Relaxed structures from a DFT study of the CsCl-type RuAl(110) / about 10 Å of melt-quenched Ti2ON / CsCl-type RuAl(110) junction

They can include metastable forms and reference structures, such as a clean host or a free molecule. Learned potentials proposed many of the starting structures, and made any amorphous part.

One of the parted halves (Al30N3O5Ru30Ti8), relaxed in r2SCAN with the first 24 atoms held:
76
Lattice="8.9491 0 0 2.983 8.4373 0 0 0 43" pbc="T T F"
Al 1.215 0.402 33.621
Al 4.198 0.402 33.621
Al 7.181 0.402 33.621
Ru 2.707 2.512 33.621
Ru 5.69 2.512 33.621
Ru 8.673 2.512 33.621
Al 4.198 4.621 33.621
Al 7.181 4.621 33.621
Al 10.165 4.621 33.621
Ru 2.707 6.73 33.621
Ru 5.69 6.73 33.621
Ru 8.673 6.73 33.621
Ru 2.707 0.402 35.731
Ru 5.69 0.402 35.731
Ru 8.673 0.402 35.731
Al 1.215 2.512 35.731
Al 4.198 2.512 35.731
Al 7.181 2.512 35.731
Ru 2.707 4.621 35.731
Ru 5.69 4.621 35.731
Ru 8.673 4.621 35.731
Al 4.198 6.73 35.731
Al 7.181 6.73 35.731
Al 10.165 6.73 35.731
O 5.59 5.446 24.142
O 7.178 8.421 24.077
O 1.133 1.167 24.155
O 10.203 7.99 24.21
O 7.238 2.348 24.402
Ti 5.844 0.932 24.834
Ti 2.962 1.273 24.821
N 4.383 2.609 24.847
Ti 3.132 7.944 24.934
Ti 6.77 4.102 24.974
N 8.146 5.48 24.953
Ti 6.679 6.82 24.968
Ti 4.113 4.521 25.104
N 2.803 6.001 25.216
Ti 9.823 6.381 25.151
Ti 8.911 2.213 25.269
Ru 8.613 4.461 26.868
Ru 2.704 0.347 26.998
Ru 8.677 0.477 27.031
Ru 5.707 0.268 27.053
Al 4.24 2.484 27.116
Ru 2.619 4.733 27.089
Ru 5.684 4.657 27.177
Al 7.086 2.472 27.424
Al 4.229 6.738 27.374
Al 1.347 2.56 27.459
Al 7.185 6.695 27.573
Al 10.148 6.76 27.658
Al 4.177 0.407 29.336
Al 4.173 4.628 29.35
Al 1.243 0.443 29.355
Al 7.17 0.432 29.403
Ru 2.764 2.534 29.368
Ru 5.641 2.504 29.364
Ru 8.674 2.53 29.381
Al 7.186 4.587 29.375
Al 10.169 4.611 29.398
Ru 5.667 6.726 29.477
Ru 8.652 6.718 29.535
Ru 2.752 6.768 29.458
Ru 2.709 0.416 31.498
Ru 5.681 0.395 31.504
Ru 8.682 0.417 31.5
Al 1.228 2.514 31.502
Al 4.201 2.506 31.53
Al 7.171 2.502 31.502
Ru 2.714 4.62 31.514
Ru 5.686 4.603 31.508
Ru 8.672 4.614 31.519
Al 4.203 6.736 31.575
Al 7.153 6.725 31.58
Al 10.191 6.733 31.567

One of the parted halves (Al30N13O12Ru30Ti23), relaxed in r2SCAN with the first 24 atoms held:
108
Lattice="8.9491 0 0 2.983 8.4373 0 0 0 43" pbc="T T F"
Al 1.492 0 6.5
Al 4.475 0 6.5
Al 7.458 0 6.5
Ru 2.983 2.109 6.5
Ru 5.966 2.109 6.5
Ru 8.949 2.109 6.5
Al 1.492 4.219 6.5
Al 4.475 4.219 6.5
Al 7.458 4.219 6.5
Ru 2.983 6.328 6.5
Ru 5.966 6.328 6.5
Ru 8.949 6.328 6.5
Ru 0 0 8.609
Ru 2.983 0 8.609
Ru 5.966 0 8.609
Al 1.492 2.109 8.609
Al 4.475 2.109 8.609
Al 7.458 2.109 8.609
Ru 2.983 4.219 8.609
Ru 5.966 4.219 8.609
Ru 8.949 4.219 8.609
Al 4.475 6.328 8.609
Al 7.458 6.328 8.609
Al 10.441 6.328 8.609
Al 7.448 0 10.726
Ru 2.989 2.097 10.713
Ru 5.968 2.111 10.711
Ru 8.929 2.112 10.695
Al 1.511 4.215 10.659
Al 4.459 4.22 10.693
Al 7.454 4.226 10.689
Ru 2.983 6.337 10.726
Ru 5.965 6.331 10.715
Ru 8.951 6.331 10.727
Al 4.482 8.436 10.71
Al 7.467 8.434 10.712
Al 1.437 2.086 12.732
Ru 0.03 -0.001 12.84
Al 4.465 2.107 12.826
Al 7.469 2.103 12.839
Ru 2.937 4.224 12.81
Ru 5.952 4.209 12.764
Ru 9.017 4.245 12.766
Ru 5.992 8.398 12.843
Ru 5.951 0.018 12.853
Al 4.487 6.308 12.864
Al 7.461 6.32 12.856
Al 10.463 6.37 12.871
Al 7.539 4.203 14.629
Al 7.512 0.029 14.801
Al 4.391 4.186 14.778
Ru 2.776 2.064 14.886
Al 10.418 4.26 14.942
Al 4.538 8.264 14.856
Al 7.412 8.411 14.948
Ru 5.928 2.22 15.054
Ru 8.977 6.419 15.113
Ru 6.022 6.113 15.215
Ru 3.023 6.298 15.198
Ru 8.925 2.115 15.309
Ti 3.765 2.083 16.884
N 5.881 2.43 17.121
O 4.311 0.152 17.222
Ti 6.398 0.607 17.182
Ti 0.732 0.956 17.246
N 6.234 5.321 17.162
Ti 10.534 6.561 17.235
Ti 7.452 3.755 17.262
Ti 4.338 5.779 17.447
Ti 7.721 6.58 17.384
O 3.837 3.863 17.818
N 9.048 5.065 17.86
O 8.159 0.04 18.012
N 2.205 1.865 18.326
Ti 1.771 3.939 18.276
O 4.647 7.513 18.345
O 9.151 7.54 18.567
Ti 3.226 0.175 18.895
Ti 5.199 2.938 18.991
N 2.528 5.801 19.009
O 7.089 3.492 19.363
O 7.119 6.646 19.546
Ti 6.904 0.694 19.801
Ti 9.409 5.941 19.774
Ti 3.197 7.528 19.809
N 4.749 1.189 19.966
N 8.869 1.175 20.213
N 10.076 3.963 20.177
Ti 1.688 1.923 20.333
Ti 6.398 5.107 20.486
N 4.796 4.069 20.582
O 2.429 0.03 20.782
Ti 8.375 3.055 20.911
Ti 3.009 4.734 20.86
Ti 7.418 7.853 21.2
O 6.824 1.89 21.612
N 3.349 6.591 21.564
Ti 4.754 2.172 21.671
O 9.125 6.634 21.823
N 2.879 2.854 21.982
N 6.373 6.281 22.249
Ti 6.754 0.063 22.307
Ti 4.787 7.511 22.31
Ti 8.028 5.316 22.551
N 5.007 0.524 22.713
O 8.858 3.57 22.829
Ti 1.404 2.368 23.041
O 1.322 0.543 23.394

One of the parted halves (Al30N4O5Ru30Ti11), relaxed in r2SCAN with the first 24 atoms held:
80
Lattice="8.9491 0 0 2.983 8.4373 0 0 0 43" pbc="T T F"
Ru 1.065 1.254 34.358
Ru 4.048 1.254 34.358
Ru 7.031 1.254 34.358
Al 2.557 3.363 34.358
Al 5.54 3.363 34.358
Al 8.523 3.363 34.358
Ru 4.048 5.473 34.358
Ru 7.031 5.473 34.358
Ru 10.014 5.473 34.358
Al 5.54 7.582 34.358
Al 8.523 7.582 34.358
Al 11.506 7.582 34.358
Al 2.557 1.254 36.468
Al 5.54 1.254 36.468
Al 8.523 1.254 36.468
Ru 4.048 3.363 36.468
Ru 7.031 3.363 36.468
Ru 10.014 3.363 36.468
Al 2.557 5.473 36.468
Al 5.54 5.473 36.468
Al 8.523 5.473 36.468
Ru 4.048 7.582 36.468
Ru 7.031 7.582 36.468
Ru 10.014 7.582 36.468
Ti 3.929 5.93 23.921
Ti 6.966 3.535 23.996
O 4.055 7.791 24.424
N 8.34 2.206 24.59
N 5.457 5.163 24.614
N 5.57 2.266 24.679
O 8.253 5.02 24.739
O 9.935 7.774 24.692
O 2.516 2.09 24.879
O 2.449 5.313 24.876
Ti 0.863 1.139 25.274
Ti 6.968 1.065 25.521
Ti 8.631 6.7 25.547
Ti 4.114 1.326 25.58
N 7.119 7.836 25.605
Ti 5.411 6.921 25.792
Ti 2.458 3.71 25.936
Ti 11.471 7.151 25.904
Ti 8.441 3.609 26.082
Ti 5.507 3.772 26.063
Ru 7.068 7.63 27.768
Ru 3.985 3.347 27.888
Ru 10.013 3.373 27.923
Ru 4.066 7.542 27.856
Ru 10.015 7.543 27.871
Al 8.52 1.211 27.963
Ru 7.023 3.386 28.008
Al 2.518 1.23 28.081
Al 5.576 1.264 28.077
Al 2.554 5.479 28.21
Al 5.567 5.518 28.21
Al 8.523 5.517 28.187
Ru 4.049 1.241 30.103
Ru 1.043 1.252 30.113
Ru 7.054 1.256 30.116
Al 5.554 7.595 30.107
Al 8.524 7.597 30.109
Al 11.5 7.582 30.113
Al 2.555 3.35 30.178
Al 5.52 3.362 30.181
Al 8.529 3.372 30.187
Ru 4.049 5.475 30.166
Ru 7.038 5.49 30.176
Ru 10.013 5.466 30.178
Al 2.558 1.249 32.24
Al 5.542 1.252 32.24
Ru 4.05 7.589 32.245
Ru 10.013 7.585 32.25
Al 8.519 1.252 32.256
Ru 4.046 3.354 32.267
Ru 7.028 3.363 32.265
Ru 10.017 3.354 32.272
Al 2.56 5.473 32.278
Al 5.537 5.472 32.276
Al 8.524 5.471 32.282
Ru 7.032 7.585 32.254

One of the parted halves (Al30N4O5Ru30Ti11, net moment 3.8 μB), relaxed in r2SCAN with the first 24 atoms held:
80
Lattice="8.9491 0 0 2.983 8.4373 0 0 0 43" pbc="T T F"
Ru 1.065 1.254 34.358
Ru 4.048 1.254 34.358
Ru 7.031 1.254 34.358
Al 2.557 3.363 34.358
Al 5.54 3.363 34.358
Al 8.523 3.363 34.358
Ru 4.048 5.473 34.358
Ru 7.031 5.473 34.358
Ru 10.014 5.473 34.358
Al 5.54 7.582 34.358
Al 8.523 7.582 34.358
Al 11.506 7.582 34.358
Al 2.557 1.254 36.468
Al 5.54 1.254 36.468
Al 8.523 1.254 36.468
Ru 4.048 3.363 36.468
Ru 7.031 3.363 36.468
Ru 10.014 3.363 36.468
Al 2.557 5.473 36.468
Al 5.54 5.473 36.468
Al 8.523 5.473 36.468
Ru 4.048 7.582 36.468
Ru 7.031 7.582 36.468
Ru 10.014 7.582 36.468
Ti 3.936 5.899 23.84
Ti 6.95 3.554 23.986
O 4.043 7.718 24.473
N 8.343 2.217 24.568
N 5.451 5.2 24.613
N 5.563 2.291 24.672
O 9.919 7.793 24.684
O 8.258 5.034 24.751
O 2.507 2.105 24.878
O 2.486 5.34 24.89
Ti 0.85 1.152 25.261
Ti 6.964 1.089 25.518
Ti 8.635 6.716 25.549
Ti 4.113 1.352 25.58
N 7.123 7.856 25.62
Ti 5.441 6.945 25.795
Ti 2.46 3.722 25.934
Ti 11.438 7.187 25.923
Ti 8.442 3.609 26.073
Ti 5.508 3.793 26.058
Ru 7.072 7.632 27.779
Ru 3.983 3.347 27.881
Ru 10.01 3.373 27.917
Ru 4.072 7.542 27.85
Ru 10.013 7.536 27.87
Al 8.519 1.21 27.954
Ru 7.021 3.384 28.003
Al 2.519 1.232 28.085
Al 5.576 1.266 28.078
Al 2.559 5.477 28.211
Al 5.571 5.518 28.209
Al 8.519 5.51 28.19
Ru 4.049 1.241 30.106
Ru 1.04 1.251 30.11
Ru 7.057 1.254 30.114
Al 5.553 7.596 30.112
Al 8.524 7.597 30.119
Al 11.502 7.579 30.116
Al 2.555 3.348 30.175
Al 5.522 3.36 30.179
Al 8.527 3.373 30.184
Ru 4.052 5.474 30.163
Ru 7.039 5.491 30.176
Ru 10.015 5.466 30.174
Al 2.557 1.249 32.239
Al 5.543 1.252 32.24
Ru 4.05 7.588 32.247
Al 8.519 1.251 32.256
Ru 4.046 3.353 32.265
Ru 7.029 3.362 32.264
Ru 10.016 3.353 32.27
Al 2.561 5.472 32.276
Al 5.537 5.472 32.276
Al 8.526 5.471 32.28
Ru 7.032 7.585 32.256
Ru 10.014 7.583 32.253
